Relaxed point defects in ZrO2 (P21/c)

Each is one defect in a periodic cell, named by the atoms that it adds and removes. Nearby atoms may have rearranged, and its site needn't be the most stable one. Unless it was free, the lattice is the bulk crystal's, which may come from another functional.

One interstitial C atom (CO48Zr24), loosely relaxed in HSE06:
73
Lattice="6.0163 -5.2254 -5.2712 6.0163 5.2254 -5.2712 3.4307 0 10.5131" pbc="T T T"
O 8.49 0.798 -7.053
Zr 10.249 -0.225 -6.789
Zr 7.333 -2.799 -6.389
Zr 7.366 2.385 -6.345
O 9.072 -1.711 -5.999
O 10.951 1.261 -5.363
O 11.461 -1.236 -5.158
O 6.274 -1.307 -5.114
O 6.153 3.864 -5.137
O 8.354 -3.668 -4.447
O 8.09 1.789 -4.382
Zr 9.966 -2.328 -4.155
Zr 9.893 2.765 -4.201
Zr 6.912 0.193 -3.696
Zr 12.135 0.242 -3.735
O 8.659 -0.923 -3.426
O 10.536 1.335 -2.76
O 5.279 -3.858 -2.727
O 5.376 1.337 -2.739
O 5.835 -1.335 -2.5
O 11.019 -1.316 -2.526
O 5.808 3.863 -2.507
O 2.588 1.105 -1.978
O 7.654 -4.352 -1.854
O 7.713 0.862 -1.82
O 12.869 0.911 -1.835
Zr 9.422 -0.225 -1.531
Zr 14.574 -0.227 -1.527
Zr 4.103 -0.167 -1.394
Zr 6.48 -2.811 -1.129
Zr 6.533 2.377 -1.128
O 3.175 -1.97 -0.889
O 8.266 3.498 -0.891
O 8.232 -1.739 -0.819
O 5.023 1.336 -0.105
O 10.095 1.274 -0.134
O 10.547 -1.269 0.115
O 5.413 -1.268 0.15
C 2.58 0.197 0.367
O 7.256 -3.475 0.791
O 7.306 1.745 0.793
O 12.402 1.735 0.813
Zr 8.968 -2.386 1.085
Zr 9.005 2.833 1.086
Zr 0.782 0.136 1.526
Zr 6.084 0.228 1.512
Zr 11.229 0.22 1.522
O 2.757 -0.663 1.648
O 7.794 -0.882 1.822
O 12.931 -0.914 1.827
O 7.831 4.357 1.811
O 9.635 -3.88 2.502
O 4.532 1.373 2.52
O 9.658 1.359 2.498
O 10.105 -1.352 2.752
O 4.926 -1.345 2.756
O 10.147 3.899 2.776
O 6.844 0.888 3.405
Zr 3.398 -0.159 3.74
Zr 8.542 -0.216 3.734
Zr 5.653 2.395 4.144
Zr 5.637 -2.819 4.168
O 7.326 3.508 4.437
O 7.349 -1.7 4.488
O 9.246 -3.945 5.141
O 9.225 1.218 5.147
O 4.046 1.277 5.134
O 4.538 -1.254 5.384
O 6.4 1.679 5.975
Zr 8.089 -2.351 6.417
Zr 8.082 2.773 6.367
Zr 5.194 0.235 6.782
O 6.886 -0.872 7.144

One interstitial Na atom (NaO96Zr48, charge +1), relaxed in r2SCAN:
145
Lattice="-4.2926 10.4509 -5.2517 -4.2926 -10.4509 -5.2517 -6.8782 0 10.5326" pbc="T T T"
Zr -7.702 0.154 -8.983
Na -6.962 2.824 -8.168
O -9.25 1.353 -7.949
O -8.78 -1.353 -7.762
O -6.924 -4.359 -7.054
O -6.959 0.901 -7.045
Zr -10.372 -0.244 -6.77
Zr -8.11 -2.84 -6.342
O -6.391 -1.729 -6.057
Zr -8.265 2.353 -6.144
O -6.421 3.476 -6.089
O -4.531 -3.953 -5.366
O -4.542 1.281 -5.371
O -4.535 6.49 -5.368
O -4.512 -9.19 -5.339
O -9.761 1.221 -5.284
O -9.204 -1.282 -5.126
O -7.356 -3.489 -4.427
O -7.389 1.725 -4.372
O -7.36 6.956 -4.429
Zr -5.623 2.834 -4.155
Zr -5.657 -7.62 -4.123
Zr -10.781 -2.401 -4.134
Zr -5.634 -2.384 -4.143
Zr -5.637 8.041 -4.147
Zr -8.549 -5.003 -3.713
Zr -3.386 -4.926 -3.749
Zr -8.567 0.17 -3.669
Zr -3.389 0.225 -3.728
Zr -8.546 5.445 -3.697
Zr -3.381 5.44 -3.726
O -6.813 -6.093 -3.423
O -11.96 -0.871 -3.428
O -6.815 -0.881 -3.421
O -6.814 4.346 -3.439
O -10.117 -3.879 -2.721
O -4.965 -3.874 -2.734
O -10.117 1.345 -2.702
O -4.969 1.347 -2.739
O -4.959 6.562 -2.737
O -9.64 -1.35 -2.487
O -4.478 -1.342 -2.505
O -9.646 3.884 -2.487
O -4.478 3.877 -2.516
O -4.496 -6.575 -2.448
O -7.794 -4.357 -1.789
O -2.626 -4.35 -1.824
O -7.789 0.842 -1.773
O -12.933 0.873 -1.809
O -2.638 0.877 -1.801
O -7.789 6.092 -1.791
Zr -6.07 -5.445 -1.5
Zr -11.217 -0.222 -1.505
Zr -6.045 -0.227 -1.505
Zr -6.047 5.007 -1.517
Zr -8.973 -2.836 -1.073
Zr -3.822 -2.833 -1.093
Zr -8.933 2.393 -1.108
Zr -3.821 2.395 -1.096
Zr -8.98 7.618 -1.086
O -7.238 -6.982 -0.788
O -7.236 -1.751 -0.8
O -12.405 -1.73 -0.784
O -2.089 -1.744 -0.815
O -7.211 3.472 -0.816
O -2.07 3.479 -0.797
O -7.244 8.696 -0.808
O -10.555 -3.952 -0.088
O -5.39 -3.971 -0.097
O -10.511 1.274 -0.108
O -5.388 1.265 -0.103
O -10.555 6.502 -0.085
O -5.396 6.489 -0.103
O -10.071 -6.491 0.144
O -10.074 -1.263 0.139
O -4.908 -1.277 0.127
O -10.005 3.981 0.107
O -4.9 3.957 0.125
O -4.948 -6.514 0.179
O -13.379 -3.485 0.845
O -8.227 -3.48 0.846
O -13.276 1.651 0.775
O -3.07 1.736 0.83
O -8.221 1.76 0.843
O -8.22 6.976 0.834
O -8.251 -8.698 0.851
Zr -11.487 2.835 1.029
Zr -11.645 -2.392 1.131
Zr -6.49 -2.395 1.117
Zr -6.482 2.835 1.121
Zr -6.546 -7.615 1.174
Zr -9.392 0.216 1.548
Zr -4.258 0.213 1.539
Zr -9.425 -4.996 1.554
Zr -9.388 5.463 1.555
O -12.731 4.436 1.748
O -7.688 -6.071 1.833
O -7.667 -0.867 1.824
O -2.52 -0.878 1.818
O -7.658 4.366 1.824
O -12.851 -0.891 1.859
O -10.989 -3.872 2.543
O -5.829 -3.878 2.533
O -5.825 1.346 2.528
O -10.985 1.364 2.522
O -10.973 6.584 2.545
O -10.473 3.884 2.747
O -10.498 -6.566 2.787
O -10.51 -1.325 2.765
O -5.344 -1.345 2.756
O -5.339 3.881 2.761
O -10.499 9.115 2.77
O -8.664 -4.344 3.481
O -8.656 0.872 3.466
O -3.503 0.866 3.463
O -8.644 6.104 3.468
Zr -6.921 -5.419 3.744
Zr -6.917 -0.213 3.747
Zr -12.059 5.023 3.749
Zr -12.072 -5.45 3.769
Zr -12.095 -0.202 3.761
Zr -6.914 5.006 3.753
Zr -9.819 -8.074 4.174
Zr -9.84 -2.802 4.164
Zr -9.831 2.397 4.172
Zr -4.687 2.395 4.171
Zr -9.834 7.619 4.176
O -8.062 -6.983 4.427
O -8.101 -1.731 4.454
O -8.104 3.489 4.461
O -6.266 1.268 5.16
O -10.941 -1.255 5.394
O -5.771 -1.268 5.385
O -10.945 3.96 5.382
O -10.939 9.163 5.394
O -10.889 -6.516 5.463
O -9.098 -3.427 6.098
O -9.09 1.749 6.097
Zr -7.341 -2.377 6.381
Zr -7.351 2.831 6.383
Zr -5.12 0.213 6.798
O -8.529 -0.856 7.089
O -8.53 4.352 7.099
O -6.688 1.348 7.8
Zr -7.788 -0.213 9.011

One interstitial Na atom (NaO48Zr24, charge +1), loosely relaxed in HSE06:
73
Lattice="6.0163 -5.2254 -5.2712 6.0163 5.2254 -5.2712 3.4307 0 10.5131" pbc="T T T"
O 8.538 0.879 -7.12
Zr 10.254 -0.219 -6.867
Zr 7.369 -2.847 -6.412
Zr 7.36 2.413 -6.424
O 9.121 -1.757 -6.154
O 10.873 1.236 -5.35
O 11.47 -1.256 -5.232
O 6.245 3.951 -5.195
O 6.3 -1.289 -5.125
O 8.207 -3.571 -4.569
O 8.073 1.801 -4.488
Zr 9.989 -2.393 -4.318
Zr 9.797 2.855 -4.147
Zr 6.926 0.294 -3.81
Zr 12.07 0.2 -3.718
O 8.756 -0.791 -3.576
Na 7.646 -2.4 -2.966
O 5.355 -3.866 -2.755
O 5.366 1.355 -2.809
O 10.509 1.372 -2.755
O 10.997 -1.339 -2.576
O 5.824 3.883 -2.578
O 5.81 -1.345 -2.498
O 2.534 0.888 -1.889
O 7.701 0.88 -1.894
O 7.644 -4.314 -1.845
O 12.825 0.875 -1.838
Zr 4.242 -0.213 -1.577
Zr 9.423 -0.196 -1.573
Zr 14.558 -0.208 -1.58
Zr 6.537 2.397 -1.171
Zr 6.348 -2.861 -0.938
O 8.181 -1.737 -0.873
O 8.238 3.495 -0.857
O 3.08 -1.731 -0.835
O 4.967 1.269 -0.185
O 10.075 1.273 -0.157
O 5.364 -1.28 0.136
O 10.533 -1.262 0.058
O 7.224 -3.485 0.823
O 7.249 1.746 0.76
O 12.387 1.758 0.774
Zr 8.986 -2.383 1.051
Zr 8.974 2.839 1.062
Zr 0.879 0.166 1.491
Zr 6.081 0.224 1.508
Zr 11.207 0.227 1.477
O 2.605 -0.872 1.818
O 7.795 -0.877 1.777
O 12.946 -0.861 1.75
O 7.79 4.358 1.788
O 9.64 -3.871 2.466
O 4.494 1.371 2.457
O 9.648 1.354 2.461
O 4.945 -1.315 2.736
O 10.119 -1.338 2.703
O 10.118 3.895 2.702
O 6.825 0.877 3.395
Zr 3.37 -0.189 3.709
Zr 8.552 -0.221 3.685
Zr 5.624 -2.808 4.136
Zr 5.637 2.395 4.115
O 7.381 -1.734 4.417
O 7.359 3.487 4.399
O 9.236 -3.958 5.119
O 4.049 1.285 5.103
O 9.22 1.264 5.078
O 4.527 -1.258 5.351
O 6.377 1.741 6.014
Zr 8.084 -2.387 6.331
Zr 8.095 2.831 6.3
Zr 5.192 0.226 6.745
O 6.93 -0.864 7.037

One interstitial Na atom (NaO48Zr24, atomic moments summing to 0.7 μB), relaxed in HSE06:
73
Lattice="6.0163 -5.2254 -5.2712 6.0163 5.2254 -5.2712 3.4307 0 10.5131" pbc="T T T"
O 8.575 0.846 -7.074
Zr 10.486 -0.313 -7.029
Zr 7.403 -2.821 -6.355
Zr 7.366 2.389 -6.379
O 9.104 -1.752 -6.057
O 10.985 1.26 -5.41
O 11.432 -1.263 -5.156
O 6.269 3.965 -5.22
O 6.259 -1.254 -5.114
Na 9.13 0.184 -5.02
O 8.15 -3.503 -4.467
O 8.038 1.805 -4.379
Zr 9.862 -2.463 -4.157
Zr 12.116 0.219 -3.75
Zr 6.801 0.218 -3.617
O 8.574 -0.951 -3.37
O 5.407 -3.858 -2.785
O 10.481 1.319 -2.797
O 5.286 1.322 -2.716
O 6.063 3.816 -2.668
O 10.962 -1.351 -2.527
O 5.802 -1.337 -2.476
O 7.682 -4.355 -1.821
O 2.512 0.85 -1.811
O 7.648 0.86 -1.79
O 12.837 0.874 -1.843
Zr 14.59 -0.215 -1.565
Zr 4.223 -0.227 -1.493
Zr 9.397 -0.238 -1.522
Zr 6.512 -2.841 -1.087
Zr 6.471 2.413 -1.085
O 3.075 -1.76 -0.786
O 8.225 -1.731 -0.773
O 8.233 3.496 -0.81
O 4.919 1.259 -0.088
O 10.092 1.262 -0.126
O 5.401 -1.266 0.142
O 10.566 -1.271 0.118
O 7.277 -3.497 0.81
O 7.261 1.728 0.817
O 12.42 1.719 0.795
Zr 9.004 -2.399 1.105
Zr 3.837 -2.332 1.139
Zr 8.989 2.824 1.086
Zr 0.93 0.216 1.497
Zr 6.098 0.215 1.542
Zr 11.236 0.216 1.541
O 12.997 -0.896 1.737
O 7.808 -0.896 1.84
O 2.714 -0.809 1.807
O 7.811 4.344 1.809
O 9.664 -3.892 2.489
O 4.525 1.328 2.531
O 9.662 1.334 2.51
O 10.133 3.864 2.716
O 4.981 -1.365 2.77
O 10.139 -1.349 2.75
O 6.841 0.87 3.444
Zr 3.398 -0.217 3.748
Zr 8.558 -0.235 3.732
Zr 5.643 -2.851 4.163
Zr 5.647 2.395 4.156
O 7.377 3.477 4.413
O 7.366 -1.742 4.453
O 9.233 -3.952 5.115
O 4.076 1.268 5.142
O 9.215 1.258 5.148
O 4.545 -1.274 5.38
O 6.405 1.722 6.055
Zr 8.121 -2.4 6.345
Zr 8.152 2.799 6.293
Zr 5.217 0.21 6.782
O 6.937 -0.891 7.09

One interstitial Cu atom (CuO48Zr24, charge -1), loosely relaxed in r2SCAN:
73
Lattice="6.0163 -5.2254 -5.2712 6.0163 5.2254 -5.2712 3.4307 0 10.5131" pbc="T T T"
O 8.468 0.852 -7.062
Zr 10.258 -0.199 -6.791
Zr 7.333 2.415 -6.382
O 9.098 -1.762 -6.109
O 10.888 1.264 -5.356
O 11.479 -1.256 -5.203
O 6.321 -1.228 -5.183
O 6.232 3.994 -5.17
O 8.377 -3.734 -4.691
O 8.074 1.779 -4.449
Zr 9.982 -2.428 -4.273
Zr 9.836 2.848 -4.16
Zr 4.748 -2.407 -4.13
Zr 6.881 0.297 -3.753
Zr 12.095 0.259 -3.78
Zr 6.902 -4.921 -3.674
Cu 7.476 -2.386 -3.518
O 8.698 -0.86 -3.538
O 10.502 1.348 -2.754
O 5.346 1.412 -2.783
O 5.104 -3.94 -2.689
O 11.008 -1.34 -2.571
O 5.68 -1.183 -2.474
O 5.814 3.902 -2.542
O 2.535 0.944 -1.964
O 7.697 0.871 -1.86
O 12.849 0.897 -1.866
O 7.612 -4.485 -1.716
Zr 9.443 -0.213 -1.561
Zr 14.581 -0.202 -1.572
Zr 4.179 -0.188 -1.512
Zr 6.449 -2.805 -1.179
Zr 6.533 2.414 -1.168
O 8.225 -1.715 -0.867
O 8.277 3.43 -0.852
O 3.032 -1.72 -0.805
O 5.006 1.286 -0.175
O 10.079 1.264 -0.142
O 5.366 -1.258 0.124
O 10.56 -1.261 0.063
O 7.242 -3.458 0.782
O 7.256 1.748 0.795
O 12.417 1.716 0.777
Zr 8.974 -2.395 1.038
Zr 8.979 2.836 1.077
Zr 6.087 0.203 1.493
Zr 11.217 0.233 1.502
O 2.628 -0.889 1.84
O 7.807 -0.871 1.781
O 12.9 -0.899 1.797
O 7.806 4.368 1.768
O 9.634 -3.884 2.446
O 4.51 1.336 2.47
O 9.621 1.354 2.481
O 10.116 -1.352 2.69
O 4.997 -1.35 2.735
O 10.126 3.893 2.711
O 6.828 0.871 3.413
Zr 3.385 -0.229 3.707
Zr 8.555 -0.219 3.704
Zr 10.795 -2.844 4.06
Zr 5.645 2.397 4.109
Zr 5.658 -2.824 4.157
O 7.397 -1.734 4.435
O 7.353 3.516 4.395
O 9.24 -3.923 5.082
O 4.056 1.282 5.089
O 9.189 1.289 5.111
O 4.543 -1.27 5.344
O 6.395 1.743 5.996
Zr 8.106 2.882 6.33
Zr 5.217 0.223 6.712
O 6.891 -0.889 7.046

One interstitial Cu atom (CuO96Zr48, charge +1), relaxed in r2SCAN:
145
Lattice="-4.2926 10.4509 -5.2517 -4.2926 -10.4509 -5.2517 -6.8782 0 10.5326" pbc="T T T"
Zr -7.826 0.212 -8.933
O -8.801 -1.34 -7.754
O -6.924 -4.35 -7.061
O -6.951 0.847 -7.061
Zr -10.384 -0.223 -6.746
Zr -8.116 -2.839 -6.35
Zr -8.111 2.398 -6.345
O -6.387 -1.74 -6.064
O -6.373 3.481 -6.076
O -4.545 -9.184 -5.355
O -4.541 -3.952 -5.37
O -9.685 1.264 -5.353
O -4.539 1.259 -5.369
O -4.533 6.499 -5.357
O -9.208 -1.275 -5.143
O -7.369 -3.489 -4.429
O -7.351 1.74 -4.436
O -7.37 6.961 -4.422
Zr -5.641 -7.607 -4.152
Zr -10.763 -2.426 -4.16
Zr -5.634 -2.401 -4.142
Zr -5.621 2.83 -4.146
Zr -5.648 8.046 -4.142
Zr -8.547 -5.021 -3.718
Zr -3.412 -4.992 -3.727
Zr -8.525 0.212 -3.74
Zr -3.391 0.215 -3.721
Zr -8.546 5.432 -3.717
Zr -3.384 5.444 -3.723
O -11.959 -0.888 -3.461
O -6.811 -6.098 -3.436
O -6.8 -0.869 -3.444
O -6.81 4.348 -3.441
O -5.013 -9.097 -2.716
O -10.119 -3.9 -2.728
O -4.976 -3.884 -2.735
O -10.108 1.324 -2.732
O -4.966 1.342 -2.734
O -4.965 6.566 -2.734
O -4.481 -6.571 -2.508
O -9.604 -1.381 -2.544
O -4.484 -1.348 -2.506
O -9.639 3.865 -2.493
O -4.483 3.879 -2.506
O -7.788 -4.376 -1.798
O -2.649 -4.348 -1.798
O -12.929 0.855 -1.757
O -7.799 0.859 -1.8
O -2.638 0.869 -1.805
O -7.798 6.084 -1.796
Zr -11.16 -0.276 -1.613
Zr -6.058 -5.457 -1.51
Zr -6.057 -0.223 -1.514
Zr -6.062 4.997 -1.521
Zr -8.955 -2.852 -1.093
Zr -3.832 -2.83 -1.093
Zr -8.97 2.383 -1.091
Zr -3.826 2.389 -1.095
Zr -8.983 7.611 -1.089
O -7.245 -6.978 -0.798
O -12.363 -1.774 -0.827
O -7.226 -1.759 -0.813
O -2.094 -1.749 -0.81
O -7.25 3.467 -0.815
O -2.093 3.487 -0.815
O -7.244 8.686 -0.815
O -10.542 -3.975 -0.094
O -5.397 -3.97 -0.102
O -10.599 1.227 -0.096
O -5.404 1.263 -0.104
O -10.555 6.491 -0.091
O -5.393 6.483 -0.113
O -10.072 -6.506 0.138
O -4.914 -6.508 0.127
O -10.01 -1.309 0.103
O -4.914 -1.273 0.128
O -4.927 3.947 0.124
O -10.06 3.96 0.141
Cu -12.139 0.367 0.74
O -8.227 -8.722 0.846
O -13.359 -3.5 0.83
O -8.211 -3.507 0.832
O -8.245 1.731 0.823
O -3.076 1.743 0.827
O -8.217 6.96 0.828
O -13.452 1.826 0.924
Zr -6.493 -7.634 1.117
Zr -11.609 -2.444 1.099
Zr -6.483 -2.41 1.112
Zr -6.496 2.82 1.116
Zr -11.635 2.962 1.161
Zr -9.395 -5.024 1.545
Zr -4.259 0.217 1.535
Zr -9.377 0.191 1.554
Zr -9.392 5.46 1.552
O -7.672 -6.113 1.836
O -12.918 -0.953 1.845
O -7.671 -0.889 1.831
O -2.52 -0.864 1.816
O -7.677 4.342 1.825
O -12.824 4.412 1.844
O -10.969 -3.889 2.529
O -5.828 -3.895 2.528
O -5.842 1.335 2.529
O -11.004 1.371 2.524
O -10.978 6.579 2.546
O -10.495 -6.58 2.772
O -5.348 -1.354 2.758
O -10.534 -1.341 2.757
O -10.502 3.906 2.775
O -5.348 3.868 2.754
O -10.497 9.108 2.772
O -8.651 -4.36 3.468
O -8.667 0.856 3.463
O -3.523 0.859 3.467
O -8.649 6.096 3.464
Zr -6.917 -5.443 3.742
Zr -6.921 4.993 3.744
Zr -12.075 -5.446 3.754
Zr -12.085 -0.228 3.796
Zr -6.916 -0.227 3.755
Zr -12.083 5.03 3.779
Zr -9.845 -8.05 4.172
Zr -9.836 -2.836 4.175
Zr -9.838 2.394 4.178
Zr -4.692 2.389 4.173
Zr -9.834 7.619 4.177
O -8.104 -6.966 4.48
O -8.11 -1.743 4.458
O -8.107 3.474 4.457
O -6.264 1.258 5.167
O -10.932 -6.489 5.391
O -10.937 -1.27 5.396
O -5.778 -1.272 5.393
O -10.93 3.958 5.4
O -10.943 9.184 5.408
O -9.097 -3.478 6.096
O -9.09 1.739 6.093
Zr -7.357 -2.397 6.382
Zr -7.355 2.826 6.381
Zr -5.123 0.214 6.805
O -8.534 -0.872 7.092
O -8.532 4.35 7.09
O -6.684 1.344 7.801
Zr -7.789 -0.228 9.013

One interstitial Cu atom (CuO96Zr48, charge +3), relaxed in r2SCAN:
145
Lattice="-4.2926 10.4509 -5.2517 -4.2926 -10.4509 -5.2517 -6.8782 0 10.5326" pbc="T T T"
Zr -7.976 0.219 -8.826
O -8.823 -1.328 -7.729
O -6.927 -4.345 -7.07
O -6.978 0.875 -7.08
Zr -10.432 -0.215 -6.702
Zr -8.106 -2.828 -6.342
Zr -8.128 2.437 -6.319
O -6.363 -1.726 -6.153
O -6.378 3.486 -6.062
O -4.529 -3.961 -5.37
O -4.534 1.272 -5.379
O -4.535 6.496 -5.364
O -4.557 -9.162 -5.311
O -9.682 1.269 -5.338
O -9.21 -1.269 -5.145
O -7.355 -3.463 -4.439
O -7.337 1.765 -4.434
O -7.377 6.967 -4.425
Zr -10.763 -2.436 -4.164
Zr -5.603 -2.402 -4.166
Zr -5.685 -7.587 -4.148
Zr -5.605 2.852 -4.139
Zr -5.679 8.041 -4.138
Zr -8.46 0.215 -3.781
Zr -8.547 -5.004 -3.721
Zr -3.392 -5.008 -3.721
Zr -3.387 0.219 -3.724
Zr -8.548 5.433 -3.709
Zr -3.384 5.449 -3.727
O -6.75 -0.849 -3.483
O -6.814 -6.069 -3.437
O -11.915 -0.876 -3.402
O -6.805 4.359 -3.435
O -10.069 1.328 -2.755
O -5.081 -9.052 -2.669
O -10.117 -3.89 -2.715
O -4.964 -3.88 -2.741
O -4.955 1.353 -2.735
O -4.957 6.586 -2.734
O -9.517 -1.399 -2.564
O -4.482 -6.561 -2.516
O -4.462 -1.348 -2.514
O -9.642 3.865 -2.497
O -4.471 3.898 -2.511
O -7.786 -4.383 -1.793
O -2.631 -4.361 -1.818
O -7.799 0.835 -1.8
O -2.63 0.884 -1.801
O -7.794 6.092 -1.795
Zr -10.914 -0.219 -1.659
O -12.89 0.804 -1.621
Zr -6.053 -5.447 -1.51
Zr -6.038 -0.22 -1.518
Zr -6.051 5.017 -1.522
Zr -8.914 -2.864 -1.083
Zr -3.829 -2.836 -1.107
Zr -8.92 2.409 -1.092
Zr -3.838 2.401 -1.096
Zr -8.994 7.599 -1.091
O -7.246 -6.987 -0.791
O -7.209 -1.759 -0.819
O -2.081 -1.757 -0.819
O -12.428 -1.581 -0.759
O -7.223 3.484 -0.805
O -2.095 3.496 -0.815
O -7.264 8.688 -0.796
O -5.395 -3.964 -0.104
O -10.557 -3.941 -0.086
O -10.53 1.245 -0.12
O -5.407 1.267 -0.104
O -10.556 6.486 -0.084
O -5.393 6.496 -0.103
Cu -12.88 0.004 0.026
O -10.071 -6.489 0.14
O -4.914 -6.497 0.124
O -10.041 -1.29 0.079
O -4.9 -1.268 0.125
O -10.064 3.956 0.133
O -4.912 3.963 0.125
O -13.354 -3.452 0.831
O -8.211 -3.496 0.835
O -13.341 1.586 0.811
O -8.225 1.756 0.84
O -3.097 1.758 0.839
O -8.22 6.964 0.83
O -8.237 -8.725 0.922
Zr -6.494 -7.623 1.112
Zr -11.57 -2.485 1.13
Zr -6.469 -2.401 1.117
Zr -6.478 2.836 1.128
Zr -11.573 2.863 1.127
Zr -9.377 0.215 1.533
Zr -4.27 0.22 1.539
Zr -9.392 5.462 1.549
Zr -9.38 -5.021 1.551
O -12.877 -0.8 1.671
O -7.672 -6.106 1.84
O -7.676 -0.884 1.821
O -2.51 -0.836 1.821
O -12.853 4.278 1.836
O -7.676 4.361 1.839
O -10.965 -3.892 2.54
O -5.835 -3.898 2.532
O -10.991 1.347 2.515
O -5.845 1.347 2.536
O -10.992 6.564 2.546
O -10.569 -1.348 2.726
O -10.512 -6.558 2.762
O -5.353 -1.354 2.757
O -10.486 3.889 2.756
O -5.344 3.88 2.763
O -10.487 9.106 2.788
O -8.656 -4.366 3.475
O -8.669 0.856 3.458
O -3.557 0.85 3.503
O -8.625 6.175 3.467
Zr -6.923 -5.448 3.748
Zr -6.921 -0.219 3.745
Zr -6.916 5.008 3.742
Zr -12.098 -5.43 3.752
Zr -12.064 -0.162 3.761
Zr -12.085 4.991 3.754
Zr -9.906 -7.965 4.171
Zr -9.831 -2.828 4.18
Zr -9.821 2.4 4.174
Zr -4.705 2.401 4.187
Zr -9.904 7.591 4.176
O -8.123 -6.996 4.472
O -8.105 -1.743 4.459
O -8.099 3.487 4.457
O -6.261 1.255 5.18
O -10.921 -6.509 5.388
O -10.925 -1.255 5.374
O -5.773 -1.272 5.4
O -10.922 3.966 5.387
O -10.949 9.205 5.422
O -9.087 -3.486 6.097
O -9.08 1.743 6.094
Zr -7.366 -2.4 6.38
Zr -7.354 2.828 6.374
Zr -5.121 0.163 6.793
O -8.517 -0.856 7.096
O -8.529 4.366 7.078
O -6.615 1.348 7.827
Zr -7.808 -0.214 9.021

One interstitial Cu atom (CuO96Zr48, charge +2, atomic moments summing to 0.9 μB), relaxed in r2SCAN:
145
Lattice="-4.2926 10.4509 -5.2517 -4.2926 -10.4509 -5.2517 -6.8782 0 10.5326" pbc="T T T"
Zr -7.925 0.222 -8.831
O -8.82 -1.334 -7.728
O -6.925 -4.344 -7.068
O -6.982 0.868 -7.046
Zr -10.418 -0.219 -6.714
Zr -8.11 -2.833 -6.34
Zr -8.127 2.432 -6.32
O -6.373 -1.734 -6.11
O -6.378 3.49 -6.064
O -4.529 -3.957 -5.372
O -4.537 1.272 -5.378
O -4.529 6.501 -5.365
O -4.562 -9.168 -5.319
O -9.685 1.269 -5.343
O -9.209 -1.268 -5.142
O -7.357 -3.473 -4.433
O -7.343 1.766 -4.426
O -7.37 6.968 -4.426
Zr -10.767 -2.432 -4.166
Zr -5.611 -2.398 -4.16
Zr -5.669 -7.589 -4.147
Zr -5.609 2.849 -4.142
Zr -5.662 8.047 -4.141
Zr -8.476 0.22 -3.772
Zr -8.549 -5.006 -3.722
Zr -3.391 -5.003 -3.723
Zr -3.388 0.217 -3.726
Zr -8.547 5.441 -3.709
Zr -3.384 5.451 -3.73
O -6.766 -0.855 -3.467
O -6.816 -6.076 -3.436
O -11.913 -0.869 -3.438
O -6.808 4.359 -3.436
O -10.075 1.334 -2.757
O -5.066 -9.058 -2.676
O -10.12 -3.891 -2.722
O -4.965 -3.879 -2.739
O -4.957 1.351 -2.738
O -4.958 6.582 -2.736
O -9.535 -1.393 -2.558
O -4.483 -6.56 -2.51
O -4.467 -1.347 -2.512
O -9.644 3.869 -2.497
O -4.474 3.893 -2.51
O -7.786 -4.375 -1.798
O -2.632 -4.353 -1.813
O -7.795 0.846 -1.801
O -2.633 0.882 -1.803
O -7.795 6.092 -1.796
Zr -10.968 -0.222 -1.656
O -12.897 0.835 -1.703
Zr -6.053 -5.445 -1.511
Zr -6.044 -0.221 -1.518
Zr -6.055 5.01 -1.523
Zr -8.933 -2.862 -1.085
Zr -3.826 -2.833 -1.102
Zr -8.941 2.404 -1.091
Zr -3.833 2.398 -1.097
Zr -8.993 7.602 -1.09
O -7.247 -6.976 -0.799
O -7.22 -1.755 -0.815
O -12.394 -1.656 -0.796
O -2.082 -1.748 -0.815
O -7.234 3.484 -0.806
O -2.097 3.496 -0.813
O -7.26 8.686 -0.806
O -5.395 -3.96 -0.105
O -10.553 -3.95 -0.092
O -10.542 1.247 -0.122
O -5.405 1.267 -0.105
O -10.558 6.487 -0.089
O -5.395 6.492 -0.108
Cu -12.879 0.004 0.027
O -10.074 -6.493 0.14
O -4.914 -6.492 0.126
O -10.038 -1.283 0.087
O -4.905 -1.267 0.124
O -10.073 3.951 0.133
O -4.916 3.96 0.125
O -13.355 -3.467 0.831
O -8.212 -3.496 0.832
O -13.379 1.661 0.847
O -8.227 1.748 0.834
O -3.09 1.755 0.834
O -8.223 6.961 0.831
O -8.229 -8.716 0.877
Zr -6.492 -7.617 1.107
Zr -11.589 -2.454 1.127
Zr -6.477 -2.398 1.116
Zr -6.485 2.834 1.122
Zr -11.611 2.853 1.131
Zr -9.391 -5.016 1.546
Zr -9.388 0.214 1.533
Zr -4.266 0.221 1.537
Zr -9.401 5.449 1.544
O -7.677 -6.106 1.836
O -7.676 -0.881 1.822
O -12.873 -0.833 1.753
O -2.515 -0.845 1.82
O -12.841 4.319 1.838
O -7.677 4.354 1.832
O -10.971 -3.89 2.536
O -5.836 -3.892 2.529
O -10.993 1.341 2.517
O -5.843 1.347 2.532
O -10.985 6.569 2.541
O -10.545 -1.348 2.735
O -10.509 -6.56 2.764
O -5.353 -1.35 2.758
O -10.495 3.884 2.76
O -5.345 3.879 2.758
O -10.487 9.111 2.784
O -8.658 -4.361 3.471
O -8.667 0.862 3.457
O -3.543 0.856 3.486
O -8.639 6.133 3.463
Zr -6.926 -5.45 3.749
Zr -6.922 -0.216 3.746
Zr -6.919 5.003 3.742
Zr -12.09 -5.435 3.754
Zr -12.076 -0.188 3.754
Zr -12.079 5.004 3.757
Zr -9.891 -7.996 4.174
Zr -9.832 -2.826 4.176
Zr -9.829 2.396 4.171
Zr -4.7 2.399 4.18
Zr -9.869 7.6 4.17
O -8.125 -6.983 4.47
O -8.103 -1.741 4.458
O -8.101 3.483 4.456
O -6.261 1.259 5.175
O -10.928 -6.5 5.391
O -10.927 -1.258 5.377
O -5.773 -1.271 5.399
O -10.923 3.965 5.389
O -10.939 9.203 5.422
O -9.087 -3.482 6.096
O -9.085 1.741 6.093
Zr -7.359 -2.395 6.381
Zr -7.356 2.826 6.376
Zr -5.111 0.189 6.799
O -8.521 -0.862 7.095
O -8.53 4.361 7.081
O -6.642 1.349 7.818
Zr -7.799 -0.213 9.02
